Relaxed structures: Pm-3m RuAl(100) on R-3m CuFeO2(01-12)

4 cells of RuAl(100) on 1 of CuFeO2(01-12), with [010] along [2-1-10]; the film is strained by +0.8% and +0.7% in the plane and −0.5% along its normal. The learned potential PET-MAD placed the film on the substrate, for up to three pairs of terminations. DFT then relaxed up to 6 Å on each side of the interface, with the rest of the substrate held and the rest of the film rigid, and the same atoms of each slab alone.

The interface (16 Al, 18 Cu, 18 Fe, 36 O and 16 Ru atoms), relaxed in r2SCAN+rVV10:
104
Lattice="3.0016 0 0 0 11.9999 0 0 0 46.08" pbc="T T F"
O 1.499 4.728 6.854
O 1.498 10.728 6.852
Cu 1.502 2.951 7.414
Fe 3 5.736 7.421
Cu 1.501 8.951 7.414
Fe 3 11.736 7.421
O 1.503 1.114 7.784
O 1.502 7.114 7.783
O 0 5.502 9.332
O 0 11.503 9.332
Fe 1.5 0.735 9.755
Cu 0.003 3.718 9.825
Fe 1.5 6.735 9.755
Cu 0.003 9.719 9.825
O 0.001 1.932 10.29
O 0.001 7.932 10.29
O 1.501 0.239 11.68
O 1.501 6.239 11.68
Fe 0 1.495 12.206
Cu 1.501 4.495 12.206
Fe 0 7.495 12.206
Cu 1.501 10.495 12.206
O 1.501 2.751 12.733
O 1.501 8.751 12.733
O 0 0.99 14.169
O 0 6.99 14.169
Fe 1.501 2.246 14.695
Cu 0 5.246 14.695
Fe 1.501 8.246 14.695
Cu 0 11.246 14.695
O 0 3.502 15.221
O 0 9.502 15.221
O 1.501 1.741 16.658
O 1.501 7.741 16.658
Fe 0 2.997 17.184
Cu 1.501 5.997 17.184
Fe 0 8.997 17.184
Cu 1.501 11.996 17.184
O 1.501 4.252 17.71
O 1.501 10.252 17.71
O 0 2.492 19.146
O 0 8.492 19.146
Cu 0 0.748 19.673
Fe 1.501 3.748 19.673
Cu 0 6.747 19.673
Fe 1.501 9.747 19.673
O 0 5.003 20.199
O 0 11.003 20.199
O 1.501 3.243 21.635
O 1.501 9.243 21.635
Cu 1.501 1.498 22.161
Fe 0 4.498 22.161
Cu 1.501 7.498 22.161
Fe 0 10.498 22.161
O 1.5 5.757 22.658
O 1.5 11.757 22.658
O 3 4.03 24.133
O 3 10.03 24.133
Cu 3 2.278 24.61
Fe 1.498 5.342 24.638
Cu 3 8.278 24.61
Fe 1.499 11.342 24.637
O 2.999 0.529 25.1
O 2.999 6.529 25.1
O 1.497 4.841 26.669
O 1.497 10.841 26.668
Cu 1.498 3.057 26.796
Cu 1.498 9.057 26.795
Fe 2.998 0.066 27.264
O 1.497 1.34 27.271
Fe 2.997 6.067 27.264
O 1.496 7.34 27.27
Ru 1.493 4.726 29.052
Ru 1.493 10.722 29.052
Ru 1.492 1.832 29.195
Ru 1.492 7.835 29.194
Al 2.993 0.252 30.517
Al 2.993 6.257 30.521
Al 2.993 3.342 30.624
Al 2.993 9.34 30.629
Ru 1.491 1.78 32.017
Ru 1.491 4.84 32.03
Ru 1.491 7.781 32.022
Ru 1.492 10.844 32.031
Al 2.992 0.31 33.544
Al 2.992 3.322 33.511
Al 2.992 6.31 33.543
Al 2.992 9.322 33.512
Ru 1.491 1.817 35.008
Ru 1.491 4.817 35.008
Ru 1.491 7.817 35.008
Ru 1.491 10.817 35.008
Al 2.993 0.317 36.445
Al 2.993 3.317 36.445
Al 2.993 6.317 36.445
Al 2.993 9.317 36.445
Ru 1.491 1.816 38.005
Ru 1.491 4.816 38.005
Ru 1.491 7.816 38.005
Ru 1.491 10.816 38.005
Al 2.992 0.319 39.25
Al 2.992 3.319 39.25
Al 2.992 6.319 39.25
Al 2.992 9.319 39.25

The strained slab of Pm-3m RuAl(100) alone (16 Al and 16 Ru atoms), relaxed in r2SCAN+rVV10:
32
Lattice="3.0016 0 0 0 11.9999 0 0 0 24" pbc="T T F"
Ru 1.488 5.314 6.953
Ru 1.488 10.395 6.953
Ru 1.488 7.854 7.083
Ru 1.488 1.855 7.23
Al 2.989 0.074 8.239
Al 2.989 3.635 8.24
Al 2.989 6.414 8.605
Al 2.989 9.295 8.604
Ru 1.488 1.855 9.674
Ru 1.488 4.845 9.9
Ru 1.488 10.864 9.9
Ru 1.488 7.855 9.999
Al 2.989 0.395 11.341
Al 2.989 3.315 11.341
Al 2.989 6.317 11.418
Al 2.989 9.393 11.418
Ru 1.488 1.855 12.847
Ru 1.488 4.855 12.847
Ru 1.488 7.855 12.847
Ru 1.488 10.855 12.847
Al 2.989 0.355 14.285
Al 2.989 3.355 14.285
Al 2.989 6.355 14.285
Al 2.989 9.355 14.285
Ru 1.488 1.854 15.844
Ru 1.488 4.854 15.844
Ru 1.488 7.853 15.844
Ru 1.488 10.853 15.844
Al 2.989 0.356 17.09
Al 2.989 3.356 17.09
Al 2.989 6.356 17.09
Al 2.989 9.356 17.09

The interface (16 Al, 18 Cu, 18 Fe, 36 O and 16 Ru atoms), relaxed in r2SCAN+rVV10:
104
Lattice="3.0016 0 0 0 11.9999 0 0 0 46.08" pbc="T T F"
O 1.499 4.728 6.97
O 1.498 10.728 6.969
Cu 1.502 2.951 7.53
Fe 3 5.736 7.538
Cu 1.501 8.951 7.53
Fe 3 11.736 7.538
O 1.503 1.114 7.9
O 1.502 7.114 7.9
O 0 5.502 9.448
O 0 11.503 9.449
Fe 1.5 0.735 9.872
Cu 0.003 3.718 9.942
Fe 1.5 6.735 9.872
Cu 0.003 9.719 9.941
O 0.001 1.932 10.406
O 0.001 7.932 10.406
O 1.501 0.239 11.797
O 1.501 6.239 11.797
Fe 0 1.495 12.323
Cu 1.501 4.495 12.323
Fe 0 7.495 12.323
Cu 1.501 10.495 12.323
O 1.501 2.751 12.849
O 1.501 8.751 12.849
O 0 0.99 14.285
O 0 6.99 14.285
Fe 1.501 2.246 14.812
Cu 0 5.246 14.812
Fe 1.501 8.246 14.812
Cu 0 11.246 14.812
O 0 3.502 15.338
O 0 9.502 15.338
O 1.501 1.741 16.774
O 1.501 7.741 16.774
Fe 0 2.997 17.3
Cu 1.501 5.997 17.3
Fe 0 8.997 17.3
Cu 1.501 11.996 17.3
O 1.501 4.252 17.827
O 1.501 10.252 17.827
O 0 2.492 19.263
O 0 8.492 19.263
Cu 0 0.748 19.789
Fe 1.501 3.748 19.789
Cu 0 6.747 19.789
Fe 1.501 9.747 19.789
O 0 5.003 20.315
O 0 11.003 20.315
O 1.501 3.243 21.752
O 1.501 9.243 21.752
Cu 1.501 1.498 22.278
Fe 0 4.498 22.278
Cu 1.501 7.498 22.278
Fe 0 10.498 22.278
O 1.501 5.755 22.781
O 1.501 11.755 22.781
O 0.001 3.934 24.241
O 0.001 9.934 24.241
Cu 0.001 2.156 24.64
Cu 0 8.156 24.64
Fe 1.501 5.215 24.712
Fe 1.502 11.215 24.712
O 0.001 0.418 25.26
O 0 6.418 25.26
Cu 1.502 3.227 26.383
Cu 1.501 9.228 26.382
Fe 0.001 0.314 27.243
Fe 0.001 6.314 27.242
O 1.502 4.914 27.334
O 1.502 10.914 27.335
O 1.502 1.639 27.452
O 1.502 7.639 27.452
Al 1.502 1.833 29.231
Al 1.502 4.692 29.154
Al 1.502 7.832 29.231
Al 1.502 10.692 29.155
Ru 0.001 0.246 30.454
Ru 0.001 6.245 30.454
Ru 0.001 3.273 30.58
Ru 0.001 9.273 30.582
Al 1.502 1.716 32.024
Al 1.502 4.8 32.03
Al 1.502 7.714 32.024
Al 1.502 10.801 32.03
Ru 0.001 0.257 33.518
Ru 0.001 3.256 33.511
Ru 0.001 6.256 33.518
Ru 0.001 9.256 33.51
Al 1.502 1.756 34.967
Al 1.502 4.756 34.967
Al 1.502 7.756 34.967
Al 1.502 10.756 34.967
Ru 0.003 0.257 36.455
Ru 0.003 3.257 36.455
Ru 0.003 6.257 36.455
Ru 0.003 9.257 36.455
Al 1.504 1.757 37.918
Al 1.504 4.757 37.918
Al 1.504 7.757 37.918
Al 1.504 10.757 37.918
Ru 0.004 0.258 39.293
Ru 0.004 3.258 39.293
Ru 0.004 6.258 39.293
Ru 0.004 9.258 39.293

The strained slab of Pm-3m RuAl(100) alone (16 Al and 16 Ru atoms), relaxed in r2SCAN+rVV10:
32
Lattice="3.0016 0 0 0 11.9999 0 0 0 23.04" pbc="T T F"
Al 1.501 1.721 6.52
Al 1.501 4.721 6.52
Al 1.501 7.721 6.519
Al 1.501 10.721 6.52
Ru 0.001 0.221 7.726
Ru 0.001 3.221 7.726
Ru 0.001 6.221 7.726
Ru 0.001 9.221 7.726
Al 1.501 1.721 9.298
Al 1.501 4.721 9.298
Al 1.501 7.721 9.298
Al 1.501 10.721 9.298
Ru 0 0.221 10.761
Ru 0 3.221 10.761
Ru 0 6.221 10.761
Ru 0 9.221 10.761
Al 1.501 1.721 12.212
Al 1.501 4.721 12.212
Al 1.501 7.721 12.212
Al 1.501 10.721 12.212
Ru 0.002 0.222 13.699
Ru 0.002 3.222 13.699
Ru 0.002 6.222 13.699
Ru 0.002 9.222 13.699
Al 1.503 1.722 15.163
Al 1.503 4.722 15.163
Al 1.503 7.722 15.163
Al 1.503 10.722 15.163
Ru 0.002 0.223 16.538
Ru 0.002 3.223 16.538
Ru 0.002 6.223 16.538
Ru 0.002 9.223 16.538
